Relaxed crystal structures

CaNbO4 (P-1), relaxed in r2SCAN:
{"group": "P-1", "cell": {"a": 5.29, "b": 5.408, "c": 6.406, "alpha": 70.83, "beta": 78.34, "gamma": 83.45}, "sites": [["Ca", "2i", 0.2029, 0.425, 0.235], ["Nb", "2i", 0.2723, 0.0827, 0.8497], ["O", "2i", 0.0154, 0.8058, 0.9268], ["O", "2i", 0.1763, 0.3475, 0.6173], ["O", "2i", 0.4873, 0.0549, 0.3843], ["O", "2i", 0.4962, 0.7531, 0.0414]]}
